Relaxed point defects in Ca2RuO4 (Pbca)

Each is one defect in a periodic cell, named by the atoms that it adds and removes. Nearby atoms may have rearranged, and its site needn't be the most stable one. Unless it was free, the lattice is the bulk crystal's, which may come from another functional.

One interstitial He atom (Ca16HeO32Ru8), relaxed in r2SCAN with the lattice free:
57
Lattice="-5.3723 0.0006 11.6656 -10.7449 -5.7063 11.6656 21.5007 -0.0128 -23.3261" pbc="T T T"
O 18.489 -0.16 -19.395
Ca 16.077 -0.382 -15.764
O 13.032 -2.735 -13.582
Ca 13.407 -0.388 -13.368
Ru 13.422 -2.862 -11.664
O 11.767 -3.995 -11.322
O 12.4 -1.124 -11.347
Ca 10.746 -2.508 -9.945
O 10.355 -0.188 -9.735
O 11.152 -2.984 -7.726
O 7.579 -0.195 -7.726
Ca 8.045 -2.503 -7.53
O 9.705 -1.134 -6.158
O 9.092 -3.987 -6.145
Ru 5.37 -2.898 -5.817
Ru 8.034 -0.015 -5.829
O 6.413 -4.626 -5.471
O 7.029 -1.769 -5.474
Ca 8.068 -3.243 -4.102
Ca 5.4 -0.417 -4.104
O 4.973 -2.749 -3.897
O 5.784 -5.588 -1.906
O 2.275 -2.73 -1.894
Ca 5.379 -3.248 -1.699
Ca 2.686 -0.39 -1.696
O 3.71 -4.608 -0.333
O 4.344 -1.754 -0.328
Ru 2.682 -2.876 0.017
Ru 5.361 -0.016 0.018
O 1.01 -3.989 0.359
O 1.654 -1.142 0.354
Ca 2.707 -5.372 1.711
Ca -0.015 -2.482 1.723
O 3.089 -3.024 1.928
O -0.395 -0.143 1.917
He -1.517 -4.348 3.347
O 0.408 -3.053 3.94
Ca 0.136 -5.45 4.164
Ca -2.698 -2.47 4.157
O -1.01 -1.152 5.518
O -1.696 -3.985 5.57
Ru -5.384 -2.856 5.853
Ru -2.66 -0.012 5.874
O -4.372 -4.593 6.183
O -3.712 -1.728 6.189
Ca -2.694 -3.243 7.57
O -2.325 -5.596 7.765
O -5.779 -2.707 7.762
O -4.996 -5.574 9.765
Ca -5.378 -3.241 9.967
O -6.403 -1.739 11.332
O -7.054 -4.593 11.365
Ru -5.381 -0.01 11.664
Ca -8.086 -5.348 13.377
O -7.724 -2.911 13.564
Ca -10.787 -5.328 15.798
O -13.005 -5.576 19.435
